Relaxed surfaces of HfScN2 (I41/amd)

Miller indices refer to the conventional cell with roughly a = 4.5 Å, c = 9.0 Å. A slab's termination, or an adsorbate's site, needn't be the most stable one. Unless it was free, the lattice is the bulk crystal's, which may come from another functional.

A (100) slab (8 Hf, 16 N and 8 Sc atoms), relaxed in RPBE:
32
Lattice="4.5473 0 0 0 9.125 0 0 0 21.821" pbc="T T F"
N 2.274 0.03 7.459
N 0 2.252 7.459
N 2.274 4.53 7.513
N 0 6.876 7.513
Hf 2.274 2.295 7.622
Sc 0 4.577 7.572
Sc 2.274 6.83 7.572
Hf 0 9.111 7.622
N 2.274 2.286 9.713
N 0 4.57 9.73
N 2.274 6.836 9.73
N 0 9.12 9.713
Sc 0 2.295 9.812
Hf 2.274 4.573 9.816
Hf 0 6.833 9.816
Sc 2.274 9.111 9.812
Hf 0 0.011 12.005
Hf 2.274 2.27 12.005
Sc 0 4.549 12.009
Sc 2.274 6.857 12.009
N 2.274 0.007 12.091
N 0 2.274 12.091
N 2.274 4.557 12.108
N 0 6.849 12.108
Sc 2.274 0.014 14.249
Sc 0 2.267 14.249
Hf 2.274 4.548 14.199
Hf 0 6.858 14.199
N 2.274 2.314 14.308
N 0 9.093 14.308
N 0 4.592 14.362
N 2.274 6.814 14.362

A (100) slab with H added as an adsorbate (1 H, 16 Hf, 32 N and 16 Sc atoms), relaxed in RPBE with the first 32 atoms held:
65
Lattice="9.0946 0 0 0 9.125 0 0 0 21.821" pbc="T T F"
N 2.274 0.03 6.209
N 6.821 0.03 6.209
N 0 2.252 6.209
N 4.547 2.252 6.209
N 2.274 4.53 6.263
N 6.821 4.53 6.263
Sc 0 4.577 6.322
Sc 4.547 4.577 6.322
Sc 2.274 6.83 6.322
Sc 6.821 6.83 6.322
N 0 6.876 6.263
N 4.547 6.876 6.263
Hf 2.274 2.295 6.372
Hf 6.821 2.295 6.372
Hf 0 9.111 6.372
Hf 4.547 9.111 6.372
N 2.274 2.286 8.463
N 6.821 2.286 8.463
N 0 4.57 8.48
N 4.547 4.57 8.48
N 2.274 6.836 8.48
N 6.821 6.836 8.48
N 0 9.12 8.463
N 4.547 9.12 8.463
Sc 0 2.295 8.562
Sc 4.547 2.295 8.562
Hf 2.274 4.573 8.566
Hf 6.821 4.573 8.566
Hf 0 6.833 8.566
Hf 4.547 6.833 8.566
Sc 2.274 9.111 8.562
Sc 6.821 9.111 8.562
Hf 0.006 0.013 10.768
N 2.274 0.01 10.843
Hf 4.541 0.013 10.768
N 6.821 0.005 10.844
N 0.003 2.275 10.85
Hf 2.274 2.301 10.792
N 4.545 2.275 10.85
Hf 6.821 2.27 10.767
Sc 0.034 4.546 10.783
N 2.274 4.545 10.835
Sc 4.513 4.546 10.783
Sc 2.274 6.819 10.78
Sc 6.821 6.855 10.77
N 6.821 4.558 10.854
N 0.003 6.845 10.86
N 4.545 6.845 10.86
Hf 6.821 4.551 12.943
Sc 2.274 0.006 12.998
Sc 6.821 0.009 13.005
N 2.274 2.299 13.027
Sc 4.549 2.268 13.019
N 6.821 2.313 13.049
Sc 9.092 2.269 13.019
Hf 0.004 6.848 12.957
Hf 4.543 6.848 12.957
N 0.001 9.09 13.05
N 4.546 9.09 13.05
N 4.565 4.592 13.091
N 9.076 4.592 13.092
N 2.274 6.823 13.084
N 6.821 6.814 13.098
Hf 2.273 4.544 13.216
H 2.277 4.498 15.144

A (100) slab with H added as an adsorbate (1 H, 16 Hf, 32 N and 16 Sc atoms), relaxed in RPBE with the first 32 atoms held:
65
Lattice="9.0946 0 0 0 9.125 0 0 0 21.821" pbc="T T F"
N 2.274 0.03 6.209
N 6.821 0.03 6.209
N 0 2.252 6.209
N 4.547 2.252 6.209
N 2.274 4.53 6.263
N 6.821 4.53 6.263
Sc 0 4.577 6.322
Sc 4.547 4.577 6.322
Sc 2.274 6.83 6.322
Sc 6.821 6.83 6.322
N 0 6.876 6.263
N 4.547 6.876 6.263
Hf 2.274 2.295 6.372
Hf 6.821 2.295 6.372
Hf 0 9.111 6.372
Hf 4.547 9.111 6.372
N 2.274 2.286 8.463
N 6.821 2.286 8.463
N 0 4.57 8.48
N 4.547 4.57 8.48
N 2.274 6.836 8.48
N 6.821 6.836 8.48
N 0 9.12 8.463
N 4.547 9.12 8.463
Sc 0 2.295 8.562
Sc 4.547 2.295 8.562
Hf 2.274 4.573 8.566
Hf 6.821 4.573 8.566
Hf 0 6.833 8.566
Hf 4.547 6.833 8.566
Sc 2.274 9.111 8.562
Sc 6.821 9.111 8.562
Hf 0.027 0.014 10.782
N 2.274 0.013 10.834
Hf 4.52 0.014 10.782
N 6.821 0.007 10.843
Hf 2.274 2.242 10.786
Hf 6.821 2.262 10.769
Sc 0.003 4.546 10.77
Sc 4.544 4.546 10.77
Sc 2.274 6.887 10.776
Sc 6.821 6.866 10.771
N 0.001 2.272 10.852
N 4.547 2.272 10.852
N 2.274 4.555 10.856
N 6.821 4.558 10.859
N 0.001 6.85 10.863
N 4.546 6.85 10.863
Hf 2.274 4.554 12.949
Sc 6.821 0.012 13.006
Sc 0.003 2.265 13.023
N 2.274 2.342 13.022
Sc 4.544 2.265 13.023
Hf 6.821 4.55 12.953
Hf 0.005 6.861 12.961
Hf 4.542 6.861 12.961
N 4.566 9.086 13.026
N 9.076 9.086 13.026
N 6.821 2.316 13.052
N 4.548 4.591 13.102
N 9.094 4.591 13.102
N 2.274 6.799 13.088
N 6.821 6.814 13.102
Sc 2.274 0.017 13.298
H 2.274 0.111 15.211

A (100) slab with S added as an adsorbate (16 Hf, 32 N, 1 S and 16 Sc atoms), relaxed in RPBE with the first 32 atoms held:
65
Lattice="9.0946 0 0 0 9.125 0 0 0 21.821" pbc="T T F"
N 2.274 0.03 6.209
N 6.821 0.03 6.209
N 0 2.252 6.209
N 4.547 2.252 6.209
N 2.274 4.53 6.263
N 6.821 4.53 6.263
Sc 0 4.577 6.322
Sc 4.547 4.577 6.322
Sc 2.274 6.83 6.322
Sc 6.821 6.83 6.322
N 0 6.876 6.263
N 4.547 6.876 6.263
Hf 2.274 2.295 6.372
Hf 6.821 2.295 6.372
Hf 0 9.111 6.372
Hf 4.547 9.111 6.372
N 2.274 2.286 8.463
N 6.821 2.286 8.463
N 0 4.57 8.48
N 4.547 4.57 8.48
N 2.274 6.836 8.48
N 6.821 6.836 8.48
N 0 9.12 8.463
N 4.547 9.12 8.463
Sc 0 2.295 8.562
Sc 4.547 2.295 8.562
Hf 2.274 4.573 8.566
Hf 6.821 4.573 8.566
Hf 0 6.833 8.566
Hf 4.547 6.833 8.566
Sc 2.274 9.111 8.562
Sc 6.821 9.111 8.562
N 2.28 0.025 10.836
Hf 4.549 0.02 10.772
Hf 2.266 2.306 10.796
Hf 6.819 2.261 10.772
N 9.089 2.256 10.836
Sc 0.016 4.569 10.79
Sc 4.511 4.552 10.785
N 6.806 4.55 10.84
Sc 2.258 6.838 10.79
N 4.563 6.856 10.84
Sc 6.857 6.854 10.785
Hf 0.008 9.101 10.796
N 4.538 2.282 10.85
N 2.268 4.553 10.884
N 0.006 6.853 10.884
N 6.83 9.124 10.85
Hf 6.83 4.545 12.941
N 8.993 4.494 12.927
N 2.376 6.913 12.927
Hf 4.538 6.861 12.941
Sc 2.287 0 13.007
Sc 4.536 2.286 13.023
N 6.809 2.305 13.037
Sc 9.081 2.281 13.007
N 4.559 9.101 13.037
Sc 6.833 9.12 13.023
N 2.264 2.344 13.058
N 4.522 4.604 13.119
N 6.846 6.802 13.119
N 0.01 9.062 13.058
Hf 2.227 4.594 13.208
Hf 0.047 6.812 13.208
S 1.137 5.703 15.286

A (100) slab with S added as an adsorbate (16 Hf, 32 N, 1 S and 16 Sc atoms), relaxed in RPBE with the first 32 atoms held:
65
Lattice="9.0946 0 0 0 9.125 0 0 0 21.821" pbc="T T F"
N 2.274 0.03 6.209
N 6.821 0.03 6.209
N 0 2.252 6.209
N 4.547 2.252 6.209
N 2.274 4.53 6.263
N 6.821 4.53 6.263
Sc 0 4.577 6.322
Sc 4.547 4.577 6.322
Sc 2.274 6.83 6.322
Sc 6.821 6.83 6.322
N 0 6.876 6.263
N 4.547 6.876 6.263
Hf 2.274 2.295 6.372
Hf 6.821 2.295 6.372
Hf 0 9.111 6.372
Hf 4.547 9.111 6.372
N 2.274 2.286 8.463
N 6.821 2.286 8.463
N 0 4.57 8.48
N 4.547 4.57 8.48
N 2.274 6.836 8.48
N 6.821 6.836 8.48
N 0 9.12 8.463
N 4.547 9.12 8.463
Sc 0 2.295 8.562
Sc 4.547 2.295 8.562
Hf 2.274 4.573 8.566
Hf 6.821 4.573 8.566
Hf 0 6.833 8.566
Hf 4.547 6.833 8.566
Sc 2.274 9.111 8.562
Sc 6.821 9.111 8.562
Hf 4.548 0.012 10.778
N 0 2.271 10.845
Hf 2.263 2.269 10.782
N 4.547 2.275 10.845
Hf 6.832 2.269 10.782
Sc 0 4.596 10.792
Sc 4.547 4.554 10.779
N 0 6.873 10.782
Sc 2.23 6.862 10.8
Sc 6.864 6.862 10.8
Hf 0 9.098 10.82
N 2.27 0.006 10.86
N 6.825 0.006 10.86
N 2.268 4.563 10.864
N 6.827 4.563 10.864
N 4.547 6.852 10.852
N 0.001 0.002 13.002
Sc 2.269 0.005 13.046
Sc 6.826 0.005 13.048
Sc 0 2.279 13.02
N 2.273 2.321 13.046
Sc 4.547 2.278 13.017
N 6.822 2.322 13.046
Hf 2.257 4.571 12.972
Hf 6.837 4.57 12.973
Hf 4.547 6.855 12.954
N 4.547 9.093 13.046
N 0 4.575 13.061
N 4.548 4.594 13.092
N 2.311 6.81 13.07
N 6.782 6.81 13.066
Hf 9.093 6.874 13.474
S 9.074 6.957 15.774

A (100) slab (16 Hf, 32 N and 16 Sc atoms), relaxed in RPBE with the first 32 atoms held:
64
Lattice="9.0946 0 0 0 9.125 0 0 0 21.821" pbc="T T F"
N 2.274 0.03 6.209
N 6.821 0.03 6.209
N 0 2.252 6.209
N 4.547 2.252 6.209
N 2.274 4.53 6.263
N 6.821 4.53 6.263
Sc 0 4.577 6.322
Sc 4.547 4.577 6.322
Sc 2.274 6.83 6.322
Sc 6.821 6.83 6.322
N 0 6.876 6.263
N 4.547 6.876 6.263
Hf 2.274 2.295 6.372
Hf 6.821 2.295 6.372
Hf 0 9.111 6.372
Hf 4.547 9.111 6.372
N 2.274 2.286 8.463
N 6.821 2.286 8.463
N 0 4.57 8.48
N 4.547 4.57 8.48
N 2.274 6.836 8.48
N 6.821 6.836 8.48
N 0 9.12 8.463
N 4.547 9.12 8.463
Sc 0 2.295 8.562
Sc 4.547 2.295 8.562
Hf 2.274 4.573 8.566
Hf 6.821 4.573 8.566
Hf 0 6.833 8.566
Hf 4.547 6.833 8.566
Sc 2.274 9.111 8.562
Sc 6.821 9.111 8.562
Hf 0 0.012 10.762
N 2.273 0.007 10.846
Hf 4.547 0.012 10.762
N 6.821 0.007 10.846
N 0 2.274 10.846
Hf 2.274 2.269 10.762
N 4.547 2.275 10.846
Hf 6.821 2.269 10.762
Sc 0 4.546 10.764
Sc 4.547 4.546 10.765
Sc 2.274 6.86 10.764
Sc 6.821 6.86 10.764
N 2.274 4.559 10.863
N 6.821 4.559 10.863
N 0 6.847 10.864
N 4.547 6.847 10.863
Sc 2.273 0.014 13.004
Sc 6.822 0.014 13.004
Sc 0 2.267 13.003
Sc 4.547 2.267 13.004
Hf 2.274 4.55 12.953
Hf 6.821 4.55 12.953
Hf 0 6.857 12.954
Hf 4.547 6.857 12.953
N 2.273 2.314 13.057
N 6.821 2.314 13.057
N 0 4.591 13.112
N 4.547 4.591 13.111
N 2.274 6.816 13.11
N 6.821 6.816 13.11
N 0 9.093 13.055
N 4.547 9.092 13.057
